Relaxed structures from a DFT study of the reaction InMe3 → InMe2* + Me* (dissociative adsorption) on bare Cu(111)

They can include metastable forms and reference structures, such as a clean host or a free molecule. Learned potentials proposed many of the starting structures, and made any amorphous part.

A slab (C3Cu64H9In), relaxed in r2SCAN+rVV10 with the first 32 atoms held:
77
Lattice="10.07 0 0 -5.035 8.7209 0 0 0 22.5" pbc="T T F"
Cu 0 1.454 6
Cu 2.518 1.454 6
Cu 5.035 1.454 6
Cu 7.553 1.454 6
Cu -1.259 3.634 6
Cu 1.259 3.634 6
Cu 3.776 3.634 6
Cu 6.294 3.634 6
Cu -2.517 5.814 6
Cu 0 5.814 6
Cu 2.517 5.814 6
Cu 5.035 5.814 6
Cu -3.776 7.994 6
Cu -1.259 7.994 6
Cu 1.259 7.994 6
Cu 3.776 7.994 6
Cu 1.259 0.727 8.056
Cu 3.776 0.727 8.056
Cu 6.294 0.727 8.056
Cu 8.811 0.727 8.056
Cu 0 2.907 8.056
Cu 2.517 2.907 8.056
Cu 5.035 2.907 8.056
Cu 7.552 2.907 8.056
Cu -1.259 5.087 8.056
Cu 1.259 5.087 8.056
Cu 3.776 5.087 8.056
Cu 6.294 5.087 8.056
Cu -2.518 7.267 8.056
Cu 0 7.267 8.056
Cu 2.518 7.267 8.056
Cu 5.035 7.267 8.056
Cu 2.509 0.004 10.098
Cu 5.029 0.004 10.093
Cu 7.543 0.004 10.093
Cu 10.062 0.004 10.099
Cu 1.251 2.185 10.099
Cu 3.769 2.185 10.098
Cu 6.286 2.189 10.107
Cu 8.803 2.185 10.098
Cu -0.009 4.366 10.098
Cu 2.51 4.366 10.098
Cu 5.028 4.365 10.105
Cu 7.543 4.366 10.105
Cu -1.27 6.543 10.107
Cu 1.251 6.548 10.093
Cu 3.772 6.543 10.106
Cu 6.286 6.544 10.104
Cu -0.008 1.46 12.138
Cu 2.506 1.46 12.138
Cu 5.02 1.451 12.127
Cu 7.548 1.451 12.126
Cu -1.261 3.635 12.127
Cu 1.249 3.638 12.138
Cu 3.759 3.636 12.129
Cu 0 5.819 12.126
Cu 2.498 5.819 12.127
Cu -3.786 8.008 12.129
Cu -1.264 8.009 12.127
Cu 1.249 8 12.134
Cu 3.762 8.009 12.127
Cu 6.284 3.634 12.159
Cu -2.522 5.823 12.157
Cu 5.02 5.823 12.156
In 6.282 5.1 14.578
H 5.387 2.424 14.808
H 7.169 2.423 14.813
H -1.025 5.653 14.814
H 3.523 5.672 14.813
H -1.909 7.2 14.824
H 4.419 7.213 14.814
C 6.277 2.959 15.143
C 4.433 6.173 15.146
C -1.932 6.159 15.151
H 6.273 2.985 16.238
H -1.952 6.141 16.246
H 4.453 6.16 16.242

A slab (C3Cu64H9In), relaxed in r2SCAN+rVV10 with the first 32 atoms held:
77
Lattice="10.07 0 0 -5.035 8.7209 0 0 0 22.5" pbc="T T F"
Cu 0 1.454 6
Cu 2.518 1.454 6
Cu 5.035 1.454 6
Cu 7.552 1.454 6
Cu -1.259 3.634 6
Cu 1.259 3.634 6
Cu 3.776 3.634 6
Cu 6.294 3.634 6
Cu -2.518 5.814 6
Cu 0 5.814 6
Cu 2.518 5.814 6
Cu 5.035 5.814 6
Cu -3.776 7.994 6
Cu -1.259 7.994 6
Cu 1.259 7.994 6
Cu 3.776 7.994 6
Cu 1.259 0.727 8.056
Cu 3.776 0.727 8.056
Cu 6.294 0.727 8.056
Cu 8.811 0.727 8.056
Cu 0 2.907 8.056
Cu 2.518 2.907 8.056
Cu 5.035 2.907 8.056
Cu 7.552 2.907 8.056
Cu -1.259 5.087 8.056
Cu 1.259 5.087 8.056
Cu 3.776 5.087 8.056
Cu 6.294 5.087 8.056
Cu -2.518 7.267 8.056
Cu 0 7.267 8.056
Cu 2.518 7.267 8.056
Cu 5.035 7.267 8.056
Cu 2.51 0.005 10.101
Cu 5.026 0.008 10.104
Cu 7.545 0.008 10.104
Cu 10.061 0.005 10.101
Cu 1.251 2.188 10.093
Cu 3.771 2.182 10.104
Cu 6.286 2.185 10.112
Cu 8.801 2.183 10.104
Cu -0.009 4.365 10.099
Cu 2.51 4.365 10.099
Cu 5.03 4.364 10.104
Cu 7.541 4.364 10.105
Cu -1.264 6.544 10.093
Cu 1.251 6.546 10.099
Cu 3.765 6.544 10.093
Cu 6.286 6.544 10.101
Cu 0 1.458 12.127
Cu 2.499 1.459 12.127
Cu -1.261 3.644 12.132
Cu 1.249 3.64 12.137
Cu 3.758 3.644 12.131
Cu -2.523 5.828 12.127
Cu -0.009 5.819 12.136
Cu 2.507 5.82 12.137
Cu 5.021 5.828 12.127
Cu -3.786 8 12.141
Cu -1.274 7.992 12.126
Cu 1.249 7.991 12.132
Cu 3.772 7.992 12.127
Cu 5.022 1.458 12.159
Cu 7.546 1.457 12.156
Cu 6.284 3.643 12.16
In 6.284 2.19 14.577
H 4.417 0.078 14.805
H 8.158 0.087 14.802
H 3.523 1.619 14.798
H 9.045 1.632 14.806
H 5.383 4.86 14.805
H 7.164 4.869 14.801
C 4.431 1.117 15.136
C 8.139 1.124 15.14
C 6.277 4.331 15.137
H 4.445 1.13 16.232
H 8.122 1.13 16.235
H 6.279 4.312 16.233

A slab (C3Cu64H9In), relaxed in r2SCAN+rVV10 with the first 32 atoms held:
77
Lattice="10.07 0 0 -5.035 8.7209 0 0 0 22.5" pbc="T T F"
Cu 0 1.454 6
Cu 2.518 1.454 6
Cu 5.035 1.454 6
Cu 7.553 1.454 6
Cu -1.259 3.634 6
Cu 1.259 3.634 6
Cu 3.776 3.634 6
Cu 6.294 3.634 6
Cu -2.517 5.814 6
Cu 0 5.814 6
Cu 2.517 5.814 6
Cu 5.035 5.814 6
Cu -3.776 7.994 6
Cu -1.259 7.994 6
Cu 1.259 7.994 6
Cu 3.776 7.994 6
Cu 1.259 0.727 8.056
Cu 3.776 0.727 8.056
Cu 6.294 0.727 8.056
Cu 8.811 0.727 8.056
Cu 0 2.907 8.056
Cu 2.517 2.907 8.056
Cu 5.035 2.907 8.056
Cu 7.552 2.907 8.056
Cu -1.259 5.087 8.056
Cu 1.259 5.087 8.056
Cu 3.776 5.087 8.056
Cu 6.294 5.087 8.056
Cu -2.518 7.267 8.056
Cu 0 7.267 8.056
Cu 2.518 7.267 8.056
Cu 5.035 7.267 8.056
Cu 2.513 0.006 10.096
Cu 5.025 0.016 10.102
Cu 7.548 0.003 10.105
Cu 10.063 0.003 10.105
Cu 1.232 2.172 10.133
Cu 3.77 2.187 10.081
Cu 6.308 2.17 10.122
Cu 8.802 2.182 10.107
Cu -0.004 4.369 10.087
Cu 2.518 4.361 10.092
Cu 5.026 4.364 10.072
Cu 7.536 4.362 10.099
Cu -1.266 6.548 10.103
Cu 1.255 6.543 10.095
Cu 6.281 6.537 10.102
Cu 3.774 6.565 10.137
Cu 2.512 1.453 12.127
Cu 1.243 3.646 12.119
Cu 3.758 3.644 12.116
Cu 6.289 3.644 12.131
Cu -1.26 3.673 12.099
Cu -2.523 5.823 12.142
Cu -0.009 5.822 12.14
Cu 2.502 5.819 12.132
Cu -3.756 7.977 12.11
Cu -1.266 8.008 12.149
Cu 1.22 7.986 12.107
Cu -0.016 1.452 12.204
Cu 5.023 1.466 12.161
Cu 7.55 1.451 12.205
Cu 5.029 5.799 12.16
Cu 3.772 8.001 12.203
C 8.824 0.72 13.862
H -0.372 1.229 14.297
H 7.945 1.219 14.296
H 3.794 8.425 14.288
In 4.995 3.247 14.412
H 2.283 2.987 14.938
H 7.693 3.605 15.024
C 3.158 3.076 15.581
C 6.8 3.449 15.628
H 3.238 2.192 16.218
H 6.921 2.555 16.243
H 3.059 3.962 16.211
H 6.658 4.308 16.286

A slab (C3Cu64H9In), relaxed in r2SCAN+rVV10 with the first 32 atoms held:
77
Lattice="10.07 0 0 -5.035 8.7209 0 0 0 22.5" pbc="T T F"
Cu 0 1.454 6
Cu 2.518 1.454 6
Cu 5.035 1.454 6
Cu 7.553 1.454 6
Cu -1.259 3.634 6
Cu 1.259 3.634 6
Cu 3.776 3.634 6
Cu 6.294 3.634 6
Cu -2.517 5.814 6
Cu 0 5.814 6
Cu 2.517 5.814 6
Cu 5.035 5.814 6
Cu -3.776 7.994 6
Cu -1.259 7.994 6
Cu 1.259 7.994 6
Cu 3.776 7.994 6
Cu 1.259 0.727 8.056
Cu 3.776 0.727 8.056
Cu 6.294 0.727 8.056
Cu 8.811 0.727 8.056
Cu 0 2.907 8.056
Cu 2.517 2.907 8.056
Cu 5.035 2.907 8.056
Cu 7.552 2.907 8.056
Cu -1.259 5.087 8.056
Cu 1.259 5.087 8.056
Cu 3.776 5.087 8.056
Cu 6.294 5.087 8.056
Cu -2.518 7.267 8.056
Cu 0 7.267 8.056
Cu 2.518 7.267 8.056
Cu 5.035 7.267 8.056
Cu 5.028 0.029 10.13
Cu 7.546 0.004 10.102
Cu 10.062 0 10.092
Cu 1.248 2.189 10.089
Cu 3.77 2.187 10.099
Cu 6.291 2.182 10.115
Cu 8.804 2.187 10.069
Cu 7.524 4.346 10.134
Cu -0.014 4.363 10.097
Cu 2.532 4.353 10.128
Cu 5.031 4.361 10.108
Cu -1.264 6.54 10.095
Cu 1.247 6.541 10.089
Cu 3.764 6.548 10.101
Cu 6.292 6.541 10.098
Cu -2.522 8.718 10.095
Cu 0 1.447 12.11
Cu 2.481 1.437 12.098
Cu 7.577 1.446 12.132
Cu 1.247 3.643 12.127
Cu -2.523 5.815 12.137
Cu -0.012 5.818 12.134
Cu 2.503 5.83 12.132
Cu 5.025 5.853 12.11
Cu -3.783 7.995 12.143
Cu -1.271 7.991 12.132
Cu 1.248 7.995 12.128
Cu 5.018 1.466 12.2
Cu -1.27 3.629 12.153
Cu 3.767 3.639 12.197
Cu 6.274 3.636 12.228
Cu 3.773 8.002 12.162
C 4.94 2.928 13.867
H 4.947 1.913 14.291
H 4.048 3.419 14.287
H 5.801 3.445 14.315
In 8.905 1.992 14.421
H 1.223 3.319 14.886
H 6.717 0.396 15.069
C 0.43 2.97 15.548
C 7.392 1.014 15.66
H 0.01 3.824 16.083
H 6.821 1.766 16.207
H 0.84 2.262 16.271
H 7.923 0.385 16.377

A slab (C3Cu64H9In), relaxed in r2SCAN+rVV10 with the first 32 atoms held:
77
Lattice="10.07 0 0 -5.035 8.7209 0 0 0 22.5" pbc="T T F"
Cu 0 1.454 6
Cu 2.518 1.454 6
Cu 5.035 1.454 6
Cu 7.553 1.454 6
Cu -1.259 3.634 6
Cu 1.259 3.634 6
Cu 3.776 3.634 6
Cu 6.294 3.634 6
Cu -2.517 5.814 6
Cu 0 5.814 6
Cu 2.517 5.814 6
Cu 5.035 5.814 6
Cu -3.776 7.994 6
Cu -1.259 7.994 6
Cu 1.259 7.994 6
Cu 3.776 7.994 6
Cu 1.259 0.727 8.056
Cu 3.776 0.727 8.056
Cu 6.294 0.727 8.056
Cu 8.811 0.727 8.056
Cu 0 2.907 8.056
Cu 2.517 2.907 8.056
Cu 5.035 2.907 8.056
Cu 7.552 2.907 8.056
Cu -1.259 5.087 8.056
Cu 1.259 5.087 8.056
Cu 3.776 5.087 8.056
Cu 6.294 5.087 8.056
Cu -2.518 7.267 8.056
Cu 0 7.267 8.056
Cu 2.518 7.267 8.056
Cu 5.035 7.267 8.056
Cu 2.513 0.007 10.096
Cu 5.03 0.004 10.082
Cu 7.544 0.003 10.073
Cu 10.053 0.004 10.101
Cu 1.253 2.186 10.1
Cu 3.778 2.177 10.101
Cu 6.286 2.21 10.121
Cu 8.796 2.178 10.1
Cu -0.003 4.367 10.088
Cu 2.51 4.369 10.096
Cu 5.029 4.368 10.107
Cu 7.542 4.365 10.107
Cu -1.286 6.534 10.132
Cu 3.79 6.537 10.136
Cu 6.286 6.545 10.106
Cu 1.252 6.554 10.091
Cu -0.005 1.462 12.138
Cu 2.513 1.46 12.14
Cu 7.547 1.458 12.135
Cu -1.235 3.629 12.101
Cu 1.251 3.64 12.14
Cu 3.739 3.622 12.11
Cu -0.006 5.813 12.123
Cu 2.504 5.816 12.133
Cu -3.79 8.037 12.108
Cu -1.272 8.006 12.126
Cu 1.252 7.99 12.118
Cu 5.029 1.456 12.155
Cu 6.282 3.649 12.211
Cu -2.535 5.816 12.205
Cu 5.03 5.821 12.207
Cu 3.752 8.011 12.156
C 6.29 5.126 13.869
H 6.289 4.117 14.308
H -2.904 5.636 14.3
H 5.412 5.638 14.292
In 6.496 0.581 14.417
H 8.23 2.685 15.009
H 0.436 6.882 15.219
H -0.839 8.11 15.286
C 0.205 7.902 15.528
C 7.72 1.937 15.616
H 8.468 1.329 16.129
H 7.092 2.426 16.363
H 0.366 8.013 16.601

A slab (C3Cu64H9In), relaxed in r2SCAN+rVV10 with the first 32 atoms held:
77
Lattice="10.07 0 0 -5.035 8.7209 0 0 0 22.5" pbc="T T F"
Cu 0 1.454 6
Cu 2.518 1.454 6
Cu 5.035 1.454 6
Cu 7.552 1.454 6
Cu -1.259 3.634 6
Cu 1.259 3.634 6
Cu 3.776 3.634 6
Cu 6.294 3.634 6
Cu -2.518 5.814 6
Cu 0 5.814 6
Cu 2.518 5.814 6
Cu 5.035 5.814 6
Cu -3.776 7.994 6
Cu -1.259 7.994 6
Cu 1.259 7.994 6
Cu 3.776 7.994 6
Cu 1.259 0.727 8.056
Cu 3.776 0.727 8.056
Cu 6.294 0.727 8.056
Cu 8.811 0.727 8.056
Cu 0 2.907 8.056
Cu 2.518 2.907 8.056
Cu 5.035 2.907 8.056
Cu 7.552 2.907 8.056
Cu -1.259 5.087 8.056
Cu 1.259 5.087 8.056
Cu 3.776 5.087 8.056
Cu 6.294 5.087 8.056
Cu -2.518 7.267 8.056
Cu 0 7.267 8.056
Cu 2.518 7.267 8.056
Cu 5.035 7.267 8.056
Cu 2.51 0.004 10.094
Cu 5.04 0.004 10.125
Cu 7.545 0.002 10.097
Cu 1.254 2.184 10.091
Cu 3.77 2.184 10.088
Cu 6.296 2.179 10.121
Cu 8.792 2.176 10.117
Cu -0.006 4.367 10.088
Cu 2.514 4.364 10.09
Cu 5.028 4.366 10.066
Cu 7.541 4.366 10.103
Cu -1.272 6.545 10.105
Cu 6.287 6.542 10.099
Cu 1.251 6.56 10.117
Cu 3.771 6.554 10.118
Cu 5.016 8.717 10.118
Cu 0.024 1.475 12.118
Cu 2.508 1.457 12.138
Cu 4.99 1.483 12.144
Cu -1.263 3.641 12.121
Cu 1.244 3.639 12.128
Cu 3.765 3.635 12.126
Cu 6.284 3.643 12.135
Cu -0.016 5.819 12.13
Cu 2.501 5.787 12.115
Cu 5.033 5.817 12.139
Cu -3.783 7.995 12.136
Cu -1.272 8 12.134
Cu 7.546 1.442 12.195
Cu -2.53 5.823 12.153
Cu 1.261 8.009 12.201
Cu 3.758 8.005 12.198
C 7.554 0.007 13.864
H 7.558 1.022 14.29
H 1.642 8.221 14.298
H 3.4 8.224 14.292
In 5.038 4.254 14.416
H 7.645 3.55 15.069
H 2.872 5.839 15.073
H 2.512 4.148 15.443
C 3.273 4.927 15.517
C 6.711 3.548 15.63
H 6.488 2.531 15.96
H 6.805 4.191 16.506
H 3.522 5.101 16.565
